Relaxed point defects in PrBi2AuO4 (P4/mmm)

Each is one defect in a periodic cell, named by the atoms that it adds and removes. Nearby atoms may have rearranged, and its site needn't be the most stable one. Unless it was free, the lattice is the bulk crystal's, which may come from another functional.

One Pr vacancy (Au8Bi16O32Pr7, charge -3), relaxed in r2SCAN:
63
Lattice="-7.8768 -7.8768 0 7.8768 -7.8768 0 0 -7.8768 9.1464" pbc="T T T"
Pr -4.047 -7.878 0.002
O -1.986 -11.817 1.473
O 1.971 -11.814 1.47
O -3.947 -9.857 1.481
O -0.015 -9.86 1.469
O 3.925 -9.856 1.475
O -1.988 -7.877 1.467
O 1.974 -7.876 1.467
O -3.949 -5.897 1.479
O -0.014 -5.894 1.469
O 3.924 -5.898 1.477
O -1.986 -3.937 1.474
O 1.972 -3.939 1.472
O -0.008 -13.703 1.626
O -5.831 -7.879 1.622
O 5.813 -7.877 1.618
O -0.009 -2.051 1.629
Bi 1.978 -9.867 2.546
Bi 1.978 -5.89 2.549
Bi -1.933 -13.832 2.602
Bi 1.917 -13.831 2.605
Bi -1.992 -9.868 2.553
Bi -5.96 -9.803 2.606
Bi 5.94 -9.801 2.6
Bi -1.992 -5.89 2.552
Au -0.001 -19.681 4.572
Au 0.009 -15.746 4.585
Au 3.934 -15.74 4.57
Au -3.941 -11.826 4.57
Au 0.019 -11.818 4.568
Au 3.922 -11.808 4.571
Au 0.006 -7.875 4.554
Au 3.926 -7.874 4.569
Bi -5.95 -13.834 6.54
Bi 5.95 -13.831 6.534
Bi -1.927 -9.803 6.533
Bi 1.925 -9.8 6.541
Bi -1.987 -17.741 6.593
Bi 1.984 -17.743 6.591
Bi -1.986 -13.767 6.59
Bi 1.984 -13.765 6.592
O -0.001 -21.579 7.511
O -5.824 -15.754 7.526
O 5.824 -15.755 7.514
O -0.002 -9.929 7.512
O -1.979 -19.689 7.667
O 1.979 -19.694 7.667
O -3.931 -17.732 7.663
O 0.007 -17.736 7.669
O 3.945 -17.734 7.659
O -1.98 -15.753 7.673
O 1.982 -15.755 7.675
O -3.931 -13.776 7.664
O 0.007 -13.771 7.672
O 3.944 -13.774 7.661
O -1.978 -11.819 7.668
O 1.978 -11.812 7.668
Pr -0.004 -19.801 9.142
Pr -0.003 -15.755 9.143
Pr 4.039 -15.755 9.137
Pr -3.942 -11.815 9.142
Pr 3.935 -11.815 9.142
Pr -0.004 -11.706 9.144

One Pr vacancy (Au8Bi16O32Pr7, charge -2, atomic moments summing to 0.6 μB), relaxed in r2SCAN:
63
Lattice="-7.8768 -7.8768 0 7.8768 -7.8768 0 0 -7.8768 9.1464" pbc="T T T"
O -1.987 -11.818 1.476
O 1.973 -11.813 1.471
O -3.95 -9.855 1.479
O -0.017 -9.86 1.471
O 3.927 -9.855 1.479
O -1.988 -7.877 1.469
O 1.973 -7.876 1.47
O -3.95 -5.9 1.476
O -0.017 -5.893 1.471
O 3.926 -5.899 1.48
O -1.988 -3.934 1.476
O 1.973 -3.939 1.474
O -0.007 -13.696 1.634
O -5.84 -7.879 1.612
O 5.819 -7.878 1.627
O -0.008 -2.058 1.638
Bi -1.992 -9.862 2.54
Bi 1.975 -9.867 2.537
Bi -1.994 -5.893 2.54
Bi 1.975 -5.889 2.538
Bi -1.934 -13.826 2.6
Bi 1.924 -13.835 2.599
Bi -5.952 -9.799 2.601
Bi 5.941 -9.807 2.601
Au -0.014 -7.875 4.539
Au 0.004 -19.68 4.572
Au 0.023 -15.734 4.599
Au 3.921 -15.74 4.572
Au -3.94 -11.844 4.566
Au 0.034 -11.822 4.567
Au 3.909 -11.804 4.573
Au 3.917 -7.878 4.567
Bi -5.951 -13.828 6.542
Bi 5.943 -13.833 6.538
Bi -1.933 -9.799 6.537
Bi 1.926 -9.804 6.543
Bi -1.982 -17.742 6.602
Bi 1.985 -17.739 6.602
Bi -1.982 -13.767 6.602
Bi 1.987 -13.77 6.602
O -0.002 -21.572 7.503
O -5.828 -15.754 7.519
O 5.832 -15.755 7.522
O -0.003 -9.936 7.503
O -1.979 -19.688 7.665
O 1.981 -19.696 7.665
O -3.932 -17.731 7.66
O 0.009 -17.736 7.669
O 3.947 -17.732 7.661
O -1.978 -15.754 7.67
O 1.983 -15.755 7.676
O -3.932 -13.778 7.66
O 0.009 -13.771 7.671
O 3.947 -13.775 7.664
O -1.979 -11.818 7.665
O 1.981 -11.811 7.668
Pr -0.003 -19.798 9.142
Pr -4.043 -15.755 9.143
Pr -0.003 -15.754 9.144
Pr 4.038 -15.754 9.144
Pr -3.941 -11.816 9.142
Pr 3.936 -11.815 9.144
Pr -0.004 -11.709 9.144

One Bi vacancy (Au8Bi15O32Pr8, charge -3), loosely relaxed in r2SCAN:
63
Lattice="-7.8768 -7.8768 0 7.8768 -7.8768 0 0 -7.8768 9.1464" pbc="T T T"
Pr 0.03 -15.724 0.049
Pr -3.917 -11.799 0.008
Pr 0.03 -11.846 0.048
Pr -0.014 -7.893 0.012
Pr 3.96 -7.893 0.006
Pr -0.014 -3.923 0.012
Pr 3.908 -11.848 0.051
Pr -3.97 -7.846 0.053
O -0.268 -13.785 1.282
O 1.966 -11.55 1.296
O -5.911 -8.142 1.296
O -3.701 -5.908 1.318
O -1.996 -11.766 1.525
O -3.895 -9.871 1.528
O -0.053 -9.818 1.524
O 3.979 -9.821 1.526
O -1.946 -7.917 1.526
O 1.971 -7.883 1.47
O 5.88 -7.927 1.524
O -0.015 -5.908 1.483
O 3.942 -5.909 1.474
O -1.948 -3.898 1.524
O 1.971 -3.933 1.472
O -0.053 -1.999 1.526
Bi -1.922 -13.785 2.548
Bi 1.973 -9.892 2.56
Bi -5.904 -9.801 2.557
Bi -1.968 -9.845 2.629
Bi 5.907 -9.849 2.628
Bi -2.024 -5.908 2.557
Bi 1.971 -5.91 2.556
Au 0.044 -19.668 4.614
Au -3.954 -15.716 4.606
Au -3.954 -11.86 4.605
Au 4.029 -11.646 4.644
Au -3.832 -8.037 4.643
Au 0.053 -7.894 4.609
Au -0.156 -15.868 4.653
Au -0.146 -11.698 4.655
Bi -5.903 -13.785 6.493
Bi -1.965 -17.722 6.565
Bi 1.974 -17.741 6.558
Bi -1.98 -13.785 6.56
Bi 1.972 -13.784 6.558
Bi 5.928 -13.786 6.56
Bi -1.963 -9.848 6.564
Bi 1.974 -9.832 6.559
O 0.023 -21.662 7.584
O 1.973 -19.715 7.596
O -5.904 -15.731 7.596
O -3.953 -13.786 7.592
O 3.939 -13.784 7.647
O -1.965 -19.702 7.663
O -3.938 -17.722 7.666
O 0.02 -17.722 7.666
O 3.94 -17.725 7.664
O -1.966 -15.742 7.675
O 1.976 -15.741 7.655
O 5.913 -15.744 7.663
O 0.026 -13.785 7.65
O -1.965 -11.828 7.674
O 1.975 -11.829 7.656
O 0.019 -9.847 7.667

One Bi vacancy (Au8Bi15O32Pr8, charge -2, atomic moments summing to 0.6 μB), loosely relaxed in r2SCAN:
63
Lattice="-7.8768 -7.8768 0 7.8768 -7.8768 0 0 -7.8768 9.1464" pbc="T T T"
Pr 0.032 -11.841 0.047
Pr -0.009 -7.897 0.016
Pr -0.009 -3.924 0.014
Pr 0.034 -15.733 0.051
Pr 3.909 -11.852 0.076
Pr -3.966 -7.845 0.08
O -0.251 -13.786 1.284
O 1.961 -11.577 1.317
O -5.913 -8.123 1.325
O -3.704 -5.909 1.356
O 3.924 -5.911 1.441
O -1.993 -11.761 1.498
O -3.892 -9.879 1.535
O -0.061 -9.824 1.506
O 3.982 -9.817 1.515
O -1.94 -7.916 1.546
O 1.977 -7.876 1.459
O 5.885 -7.934 1.492
O -0.009 -5.911 1.486
O -1.941 -3.91 1.532
O 1.977 -3.942 1.463
O -0.043 -1.999 1.503
Bi -1.929 -13.779 2.528
Bi 1.969 -9.881 2.529
Bi -5.888 -9.811 2.548
Bi 1.98 -5.904 2.549
Bi -1.962 -9.855 2.627
Bi 5.93 -9.845 2.601
Bi -1.997 -5.916 2.557
Au -3.793 -15.757 4.62
Au -0.424 -15.78 4.625
Au -3.836 -11.925 4.619
Au -0.32 -11.856 4.634
Au -7.768 -11.773 4.605
Au 3.968 -11.175 4.608
Au -3.902 -8.19 4.614
Au 0.143 -7.958 4.599
Bi -5.892 -13.783 6.5
Bi 1.987 -17.756 6.567
Bi -1.955 -17.709 6.606
Bi -1.999 -13.778 6.592
Bi 1.961 -13.79 6.567
Bi 5.954 -13.794 6.564
Bi -1.974 -9.864 6.581
Bi 1.964 -9.814 6.588
O 0.031 -21.666 7.582
O 1.983 -19.718 7.6
O -5.894 -15.729 7.61
O 1.971 -15.738 7.638
O 5.917 -15.736 7.644
O -3.968 -13.79 7.635
O 3.942 -13.782 7.611
O 1.972 -11.838 7.644
O -1.961 -19.72 7.651
O -3.94 -17.72 7.682
O 0.037 -17.72 7.67
O 3.936 -17.73 7.664
O -1.97 -15.757 7.707
O 0.025 -13.79 7.657
O -1.973 -11.815 7.7
O 0.012 -9.853 7.671
Pr -3.918 -19.679 9.144
Pr 3.959 -15.768 9.142

One Au vacancy (Au7Bi16O32Pr8, charge +1), loosely relaxed in r2SCAN:
63
Lattice="-7.8768 -7.8768 0 7.8768 -7.8768 0 0 -7.8768 9.1464" pbc="T T T"
Pr -0.002 -15.752 0.033
O -0.002 -13.781 1.515
O -1.973 -11.815 1.487
O 1.975 -11.815 1.488
O -3.94 -9.849 1.491
O -0.003 -9.844 1.486
O 3.93 -9.848 1.492
O -5.907 -7.874 1.51
O -1.966 -7.877 1.478
O 1.968 -7.878 1.479
O 5.903 -7.874 1.514
O -3.943 -5.901 1.491
O -0.003 -5.907 1.482
O 3.93 -5.903 1.489
O -1.972 -3.932 1.486
O 1.973 -3.934 1.486
O -0.003 -1.968 1.514
Bi -2.003 -13.751 2.573
Bi 1.995 -13.752 2.576
Bi -5.879 -9.879 2.569
Bi 5.878 -9.88 2.571
Bi -1.957 -9.83 2.583
Bi 1.957 -9.832 2.586
Bi -1.958 -5.923 2.581
Bi 1.957 -5.92 2.585
Au -0.001 -19.656 4.57
Au -3.938 -11.842 4.567
Au -0.009 -11.835 4.565
Au 3.975 -11.81 4.566
Au -3.848 -7.856 4.558
Au -0.016 -7.857 4.571
Au 3.878 -7.845 4.573
Bi 1.961 -9.831 6.549
Bi -1.991 -17.755 6.563
Bi 2.002 -17.757 6.564
Bi -5.914 -13.8 6.55
Bi -1.993 -13.752 6.571
Bi 2.006 -13.751 6.558
Bi 5.926 -13.798 6.556
Bi -1.953 -9.83 6.558
O 1.978 -19.69 7.649
O -3.932 -17.725 7.643
O 0.016 -17.723 7.624
O 3.948 -17.727 7.646
O -1.964 -15.755 7.63
O 1.98 -15.751 7.62
O -3.934 -13.781 7.647
O 0.017 -13.783 7.62
O 3.948 -13.777 7.648
O -1.968 -11.818 7.649
O 1.98 -11.814 7.646
O 0.011 -9.844 7.649
O 0.009 -21.66 7.655
O -1.968 -19.683 7.652
O -5.904 -15.755 7.66
O 5.915 -15.753 7.655
Pr -3.935 -19.686 9.143
Pr 0.002 -19.692 9.143
Pr -3.933 -15.753 9.143
Pr 0.002 -15.751 9.103
Pr 3.945 -15.754 9.14
Pr -3.933 -11.817 9.141
Pr 0.001 -11.814 9.14

One Au vacancy (Au7Bi16O32Pr8, charge +3), loosely relaxed in r2SCAN:
63
Lattice="-7.8768 -7.8768 0 7.8768 -7.8768 0 0 -7.8768 9.1464" pbc="T T T"
Pr 0.029 -11.874 0.019
Pr 3.965 -3.999 0.019
O 3.971 -9.91 1.445
O -3.905 -5.964 1.448
O -1.954 -4 1.448
O 0.017 -13.843 1.541
O -1.949 -11.875 1.544
O 2.023 -11.875 1.478
O -3.901 -9.917 1.51
O 0.016 -9.905 1.54
O -1.948 -7.995 1.479
O -5.888 -7.939 1.453
O 1.989 -7.935 1.45
O 5.927 -7.876 1.48
O 0.003 -5.972 1.467
O 3.976 -5.957 1.51
O 1.987 -3.998 1.474
O 0.002 -2.025 1.468
Bi 2.017 -13.847 2.538
Bi -5.861 -9.888 2.535
Bi 2.018 -9.902 2.54
Bi 5.913 -9.878 2.492
Bi -1.962 -5.994 2.496
Bi 2.015 -5.985 2.532
Bi -1.962 -13.838 2.586
Bi -1.962 -9.911 2.585
Au -7.013 -11.877 4.56
Au -4.193 -11.88 4.568
Au 0.568 -11.873 4.558
Au 3.496 -11.871 4.58
Au 6.146 -11.875 4.571
Au -4.037 -7.986 4.569
Au 3.835 -7.92 4.574
Bi -1.964 -17.756 6.647
Bi 2.015 -17.767 6.595
Bi -5.863 -13.86 6.599
Bi 5.913 -13.871 6.648
Bi -1.961 -13.838 6.551
Bi 2.014 -13.848 6.591
Bi -1.962 -9.913 6.557
Bi 2.015 -9.903 6.595
O 3.975 -17.793 7.623
O -3.9 -13.836 7.622
O 0.023 -13.844 7.598
O -1.948 -11.877 7.597
O 0.023 -9.907 7.602
O 0.012 -21.725 7.668
O -1.951 -19.753 7.695
O 1.987 -19.753 7.658
O -3.905 -17.785 7.691
O 0.011 -17.779 7.667
O 5.933 -15.876 7.661
O -5.885 -15.811 7.679
O -1.944 -15.751 7.66
O 1.992 -15.816 7.676
O 3.971 -13.842 7.688
O 2.02 -11.878 7.656
Pr -3.918 -15.812 9.142
Pr 0.025 -15.815 9.14
Pr 3.958 -15.815 9.14
Pr -3.912 -11.875 9.116
Pr 0.025 -11.875 9.119
Pr 0.024 -7.935 9.143

One Au vacancy (Au7Bi16O32Pr8, charge +2, atomic moments summing to 0.6 μB), loosely relaxed in r2SCAN:
63
Lattice="-7.8768 -7.8768 0 7.8768 -7.8768 0 0 -7.8768 9.1464" pbc="T T T"
Pr 0.027 -11.875 0.009
Pr 3.97 -3.999 0.015
O 1.988 -7.937 1.449
O -1.96 -3.999 1.45
O 0.014 -13.838 1.522
O -1.947 -11.876 1.533
O 2.015 -11.875 1.478
O -3.897 -9.919 1.51
O 0.014 -9.911 1.52
O 3.96 -9.91 1.457
O -1.948 -7.999 1.482
O -5.888 -7.936 1.45
O 5.928 -7.873 1.483
O -3.916 -5.965 1.458
O 0.003 -5.971 1.479
O 3.98 -5.955 1.511
O 1.992 -3.999 1.467
O 0.002 -2.026 1.48
Bi -5.855 -9.896 2.546
Bi 5.908 -9.876 2.505
Bi -1.967 -5.997 2.504
Bi 2.021 -5.977 2.545
Bi -1.953 -13.825 2.595
Bi 2.002 -13.844 2.555
Bi -1.953 -9.925 2.594
Bi 2.001 -9.906 2.556
Au -6.992 -11.877 4.55
Au -4.131 -11.876 4.577
Au 0.506 -11.877 4.56
Au 3.458 -11.869 4.584
Au 6.138 -11.875 4.575
Au -4.029 -7.977 4.569
Au 3.838 -7.914 4.574
Bi -1.953 -13.826 6.544
Bi -1.953 -9.925 6.545
Bi -1.963 -17.752 6.635
Bi 2.025 -17.775 6.583
Bi -5.852 -13.853 6.584
Bi 5.914 -13.877 6.636
Bi 2.006 -13.839 6.578
Bi 2.006 -9.911 6.58
O 3.982 -17.795 7.628
O -3.894 -13.833 7.627
O 0.025 -13.839 7.611
O -1.944 -11.876 7.606
O 0.024 -9.913 7.614
O 0.017 -21.726 7.655
O -1.95 -19.753 7.692
O 1.994 -19.753 7.662
O -3.909 -17.787 7.679
O 0.016 -17.779 7.655
O 5.933 -15.881 7.664
O -5.883 -15.813 7.675
O 1.993 -15.815 7.673
O -1.944 -15.747 7.662
O 3.967 -13.841 7.679
O 2.017 -11.877 7.662
Pr -3.917 -15.814 9.141
Pr 0.024 -15.813 9.139
Pr 3.959 -15.813 9.141
Pr -3.911 -11.876 9.121
Pr 0.022 -11.876 9.128
Pr 0.024 -7.938 9.141

One O vacancy (Au8Bi16O31Pr8, charge +2), loosely relaxed in r2SCAN:
63
Lattice="-7.8768 -7.8768 0 7.8768 -7.8768 0 0 -7.8768 9.1464" pbc="T T T"
Pr -3.937 -11.81 0.005
Pr 3.931 -11.813 0.009
Pr -3.946 -7.879 0.009
Pr 3.94 -7.881 0.004
O -1.888 -12.003 1.474
O 1.868 -12.038 1.479
O -0.005 -9.888 1.467
O -3.955 -9.845 1.501
O 3.924 -9.846 1.501
O -1.947 -7.911 1.539
O 1.938 -7.907 1.535
O -6.008 -7.651 1.48
O 5.988 -7.688 1.475
O -3.781 -5.907 1.509
O -0.012 -5.908 1.455
O 3.773 -5.907 1.506
O -1.948 -3.904 1.54
O 1.939 -3.908 1.537
O -0.004 -1.926 1.47
Bi -1.946 -9.86 2.586
Bi -5.95 -9.846 2.595
Bi 1.925 -9.846 2.593
Bi 5.93 -9.833 2.586
Bi -1.881 -5.908 2.625
Bi 1.873 -5.908 2.625
Bi -2.319 -13.784 2.75
Bi 2.318 -13.784 2.76
Au 0.042 -19.49 4.514
Au -3.958 -15.677 4.545
Au -0.01 -15.312 4.477
Au -0.014 -12.224 4.485
Au -3.96 -11.888 4.545
Au 0.038 -8.097 4.517
Au 3.969 -15.699 4.57
Au 3.967 -11.868 4.564
Bi -1.991 -17.686 6.537
Bi 1.991 -17.683 6.539
Bi -1.988 -9.884 6.537
Bi 1.988 -9.887 6.537
Bi -5.895 -13.785 6.593
Bi -1.959 -13.783 6.576
Bi 1.955 -13.784 6.573
Bi 5.895 -13.785 6.587
O -1.971 -19.648 7.613
O 1.978 -19.644 7.618
O -3.932 -17.724 7.64
O 0.003 -17.694 7.614
O 3.944 -17.722 7.64
O -5.899 -15.803 7.619
O 5.906 -15.798 7.615
O 0.004 -9.875 7.616
O -1.988 -15.745 7.684
O 1.985 -15.744 7.68
O -3.992 -13.784 7.68
O 0.004 -13.784 7.657
O 4.002 -13.784 7.674
O -1.987 -11.824 7.685
O 1.984 -11.824 7.682
O 0.009 -21.662 7.778
Pr 0.001 -19.606 9.034
Pr 0.001 -7.963 9.036
Pr -0.004 -15.752 9.142
Pr -0.004 -11.816 9.144

One O vacancy (Au8Bi16O31Pr8, charge +3, atomic moments summing to 0.6 μB), relaxed in r2SCAN:
63
Lattice="-7.8768 -7.8768 0 7.8768 -7.8768 0 0 -7.8768 9.1464" pbc="T T T"
Pr -3.936 -11.804 0.006
Pr 3.931 -11.809 0.011
Pr -3.945 -7.885 0.011
Pr 3.94 -7.89 0.005
O -1.892 -12.009 1.482
O 1.871 -12.043 1.487
O -0.006 -9.893 1.472
O -3.952 -9.847 1.504
O 3.927 -9.846 1.504
O -1.944 -7.911 1.542
O 1.936 -7.908 1.54
O 5.983 -7.686 1.483
O -6.005 -7.649 1.488
O -3.75 -5.908 1.484
O -0.011 -5.908 1.45
O 3.739 -5.908 1.481
O -1.945 -3.904 1.544
O 1.937 -3.907 1.542
O -0.005 -1.923 1.475
Bi -5.943 -9.86 2.586
Bi -1.953 -9.843 2.579
Bi 1.932 -9.832 2.585
Bi 5.922 -9.849 2.581
Bi -1.869 -5.909 2.621
Bi 1.859 -5.909 2.621
Bi -2.38 -13.784 2.725
Bi 2.379 -13.783 2.735
Au -0.014 -15.099 4.405
Au -0.011 -12.383 4.428
Au 0.038 -19.433 4.52
Au 0.037 -8.157 4.519
Au -3.962 -15.691 4.559
Au 3.965 -15.716 4.58
Au -3.948 -11.878 4.56
Au 3.957 -11.857 4.574
Bi -1.997 -17.704 6.546
Bi 1.998 -17.703 6.548
Bi -1.995 -9.867 6.548
Bi 1.997 -9.868 6.548
Bi -5.906 -13.786 6.595
Bi -2.002 -13.784 6.614
Bi 2.002 -13.784 6.61
Bi 5.905 -13.786 6.589
O -1.971 -19.652 7.616
O 1.978 -19.648 7.622
O -3.931 -17.725 7.642
O 0.004 -17.696 7.611
O 3.944 -17.723 7.642
O -5.899 -15.8 7.624
O 5.906 -15.796 7.617
O 0.005 -13.785 7.642
O 0.004 -9.874 7.615
O -1.99 -15.751 7.684
O 1.989 -15.749 7.68
O -4.004 -13.785 7.692
O 4.013 -13.785 7.685
O -1.99 -11.82 7.687
O 1.989 -11.822 7.682
O 0.007 -21.662 7.774
Pr 0.001 -19.606 9.044
Pr 0.001 -7.963 9.047
Pr -0.003 -15.756 9.131
Pr -0.003 -11.814 9.133

One interstitial Pr atom (Au8Bi16O32Pr9, charge +3), loosely relaxed in r2SCAN:
65
Lattice="-7.8768 -7.8768 0 7.8768 -7.8768 0 0 -7.8768 9.1464" pbc="T T T"
Pr 3.843 -11.83 0.009
Pr -0.142 -7.874 0.002
Pr 7.835 -7.877 0.016
Pr 3.849 -3.925 0.006
O -2.065 -11.896 1.432
O 1.84 -11.787 1.398
O -0.083 -9.852 1.434
O -0.075 -5.893 1.434
O 1.847 -3.951 1.389
O -2.071 -3.863 1.431
O -0.164 -13.777 1.47
O 3.846 -9.846 1.5
O 1.856 -7.872 1.457
O 5.819 -7.878 1.516
O 3.85 -5.906 1.497
O -0.173 -1.979 1.471
O -5.933 -7.907 1.638
O -2.202 -7.865 1.663
O -4.021 -9.806 1.783
O -4.049 -5.949 1.766
Bi 1.894 -9.819 2.539
Bi 1.901 -5.918 2.536
Bi -2.129 -13.849 2.607
Bi 5.745 -9.783 2.608
Bi 1.584 -13.485 2.665
Bi -6.285 -10.12 2.652
Bi -1.855 -10.145 2.657
Bi -1.842 -5.608 2.655
Pr -4.094 -7.866 3.11
Au -3.824 -15.755 4.514
Au -0.05 -11.791 4.503
Au -0.055 -3.973 4.504
Au 0.391 -15.747 4.56
Au 3.831 -12.034 4.595
Au -4.032 -11.635 4.604
Au -1.418 -7.881 4.624
Au 1.245 -7.876 4.588
Bi -2.069 -17.735 6.539
Bi -2.072 -13.769 6.537
Bi 1.87 -17.707 6.592
Bi 1.872 -13.8 6.592
Bi 5.788 -13.797 6.611
Bi -5.993 -13.729 6.589
Bi 1.884 -9.896 6.586
Bi -2.093 -9.835 6.615
O -0.06 -21.666 7.642
O -2.08 -19.64 7.65
O -0.108 -17.707 7.598
O -2.063 -15.754 7.627
O -0.108 -13.797 7.597
O -0.058 -9.841 7.639
O 1.879 -19.653 7.669
O -4.016 -17.723 7.68
O 3.842 -17.721 7.69
O -5.982 -15.754 7.671
O 1.867 -15.755 7.693
O 5.833 -15.754 7.742
O -4.015 -13.786 7.681
O 3.844 -13.787 7.691
O -2.082 -11.868 7.654
O 1.882 -11.851 7.664
Pr -0.121 -19.688 9.045
Pr -4.024 -15.754 9.002
Pr -0.119 -11.816 9.044
Pr 3.843 -15.754 9.142

One interstitial Bi atom (Au8Bi17O32Pr8, charge +1), loosely relaxed in r2SCAN:
65
Lattice="-7.8768 -7.8768 0 7.8768 -7.8768 0 0 -7.8768 9.1464" pbc="T T T"
Pr 3.997 -7.8 0.089
O -3.885 -9.767 1.344
O 0.153 -13.702 1.377
O -2.038 -11.938 1.425
O 2.014 -11.703 1.424
O -0.104 -9.811 1.37
O -5.791 -7.808 1.413
O -1.979 -7.809 1.43
O 1.903 -7.766 1.446
O 6.083 -7.755 1.441
O -3.884 -5.813 1.362
O -0.06 -5.829 1.369
O 2.144 -4.059 1.42
O -1.906 -3.83 1.426
O 0.195 -1.931 1.367
O 3.99 -9.735 1.482
O 3.996 -6.377 2.412
Bi 2.05 -13.734 2.478
Bi -5.792 -9.795 2.504
Bi -1.978 -9.792 2.512
Bi 1.894 -9.778 2.48
Bi 6.096 -9.781 2.471
Bi -1.941 -5.86 2.486
Bi -1.652 -13.71 2.645
Bi 1.763 -5.838 2.644
Bi -3.922 -15.323 4.408
Au 3.998 -10.293 4.42
Au 0.141 -19.468 4.495
Au 0.419 -15.702 4.49
Au 0.015 -11.627 4.516
Au -0.276 -7.869 4.505
Au -3.903 -7.836 4.526
Au 3.996 -12.894 4.57
Au -3.894 -11.477 4.595
Bi -1.8 -17.643 6.496
Bi 2.061 -17.619 6.542
Bi -5.885 -13.599 6.489
Bi -1.872 -13.605 6.495
Bi 1.917 -9.764 6.49
Bi -1.948 -9.744 6.539
Bi 2.011 -13.755 6.591
Bi 5.978 -13.76 6.592
O -3.861 -17.612 7.523
O -5.843 -15.636 7.512
O -1.902 -15.631 7.513
O -3.876 -13.656 7.519
O 0.056 -21.578 7.621
O -1.891 -19.585 7.57
O 2.024 -19.582 7.644
O 0.1 -17.631 7.627
O 0.079 -13.703 7.63
O -1.902 -11.702 7.645
O 2.022 -11.698 7.577
O 0.034 -9.755 7.616
O 4.002 -17.58 7.688
O 2.052 -15.669 7.68
O 5.949 -15.677 7.678
O 4.01 -13.712 7.782
Pr -3.875 -19.508 8.967
Pr -3.879 -15.644 8.989
Pr 0.035 -19.627 9.086
Pr 3.997 -19.571 9.113
Pr -7.768 -15.674 9.069
Pr 0.005 -15.681 9.074
Pr 0.077 -11.746 9.084

One interstitial Bi atom (Au8Bi17O32Pr8, charge +3), loosely relaxed in r2SCAN:
65
Lattice="-7.8768 -7.8768 0 7.8768 -7.8768 0 0 -7.8768 9.1464" pbc="T T T"
Pr -3.993 -11.721 0.022
Pr -0.09 -7.917 0.003
Pr 3.947 -7.88 0.032
Pr -7.781 -7.833 0.038
Pr -3.908 -4.037 0.023
O -5.708 -7.047 1.225
O -4.781 -9.601 1.281
O -2.254 -8.643 1.312
O -3.183 -6.135 1.274
O -2.078 -11.75 1.545
O 2.033 -11.829 1.522
O 0.162 -9.913 1.541
O 3.98 -9.859 1.519
O 1.955 -7.923 1.497
O 5.918 -7.83 1.534
O -0.064 -6.002 1.525
O 3.885 -5.899 1.514
O 1.877 -4.147 1.534
O -0.223 -13.685 1.553
O -1.892 -3.759 1.555
O 0.019 -1.892 1.552
Bi -4.022 -7.859 2.404
Bi 2.125 -9.828 2.64
Bi 1.962 -6.087 2.637
Bi -2.161 -13.777 2.652
Bi 5.89 -9.686 2.654
Bi 1.508 -13.486 2.767
Bi -6.203 -10.319 2.796
Bi -1.546 -10.088 2.781
Bi -1.723 -5.49 2.764
Au 0.429 -15.811 4.478
Au 3.911 -12.071 4.523
Au -3.917 -11.556 4.527
Au -0.162 -7.892 4.548
Au 3.917 -7.878 4.53
Au -0.04 -19.699 4.695
Au -0.003 -11.802 4.687
Au 4.02 -15.822 5.221
Bi -1.907 -17.826 6.487
Bi -5.996 -13.694 6.483
Bi -1.876 -13.7 6.487
Bi 1.872 -9.914 6.49
Bi 2.004 -13.837 6.646
Bi 5.86 -13.816 6.649
Bi 2.029 -17.701 6.652
Bi -1.986 -9.795 6.657
O -5.97 -15.743 7.442
O -1.901 -15.746 7.446
O -3.934 -13.716 7.419
O -3.937 -17.78 7.459
O 0.012 -21.641 7.676
O -1.993 -19.676 7.705
O 1.982 -19.704 7.711
O -0.019 -17.742 7.657
O 0.013 -13.803 7.688
O -1.949 -11.852 7.685
O 1.957 -11.813 7.662
O 0.036 -9.831 7.724
O 3.982 -17.773 7.788
O 1.938 -15.785 7.78
O 5.964 -15.738 7.787
O 3.935 -13.745 7.78
Pr -3.933 -15.737 8.574
Pr -0.01 -19.685 9.101
Pr 0.002 -11.82 9.1

One interstitial Bi atom (Au8Bi17O32Pr8, charge +5), loosely relaxed in r2SCAN:
65
Lattice="-7.8768 -7.8768 0 7.8768 -7.8768 0 0 -7.8768 9.1464" pbc="T T T"
Pr 3.998 -7.745 0.105
O -3.911 -9.766 1.237
O 2.162 -4.21 1.338
O 0.189 -13.704 1.405
O -2.043 -12.029 1.366
O -0.094 -9.793 1.354
O -1.989 -7.753 1.411
O -5.789 -7.738 1.408
O 1.917 -7.73 1.422
O 6.069 -7.738 1.428
O -3.887 -5.802 1.39
O -0.104 -5.838 1.421
O 0.201 -1.934 1.371
O 2.004 -11.734 1.468
O 3.989 -9.713 1.463
O -1.899 -3.86 1.474
Bi 6.072 -9.753 2.418
Bi -5.745 -9.653 2.437
Bi -2.033 -9.695 2.404
Bi 1.932 -9.749 2.413
O 4.001 -6.308 2.418
Bi 2.113 -13.693 2.497
Bi -2.014 -5.829 2.504
Bi -1.619 -13.712 2.568
Bi 1.729 -5.844 2.571
Au 3.995 -9.845 4.436
Au 0.159 -16.647 4.495
Bi -3.905 -14.999 4.456
Au -6.673 -11.498 4.508
Au -3.903 -11.526 4.536
Au -1.142 -11.515 4.536
Au -0.04 -8.895 4.493
Au -3.89 -7.998 4.489
Au 3.992 -12.465 4.567
Bi -1.839 -17.636 6.554
Bi 2.104 -17.547 6.648
Bi 2.08 -13.73 6.57
Bi 5.934 -13.724 6.577
Bi -5.901 -13.561 6.559
Bi -1.849 -13.571 6.571
Bi 1.967 -9.764 6.562
Bi -1.985 -9.673 6.664
O -5.829 -15.632 7.51
O -1.916 -15.623 7.512
O -3.878 -13.635 7.497
O 0.064 -21.57 7.582
O -1.874 -19.629 7.554
O -3.858 -17.63 7.569
O 0.098 -17.627 7.636
O 0.085 -13.697 7.568
O 2.014 -11.753 7.555
O 0.039 -9.767 7.644
O 2.041 -19.585 7.685
O 2.048 -15.603 7.698
O 5.968 -15.598 7.703
O 4.009 -13.713 7.681
O -1.909 -11.717 7.696
O 4.007 -17.547 7.803
Pr -3.877 -19.55 8.965
Pr -3.879 -15.624 8.966
Pr 0.036 -19.616 9.089
Pr 3.999 -19.563 9.144
Pr -7.755 -15.665 9.058
Pr -0.002 -15.661 9.057
Pr 0.089 -11.756 9.099
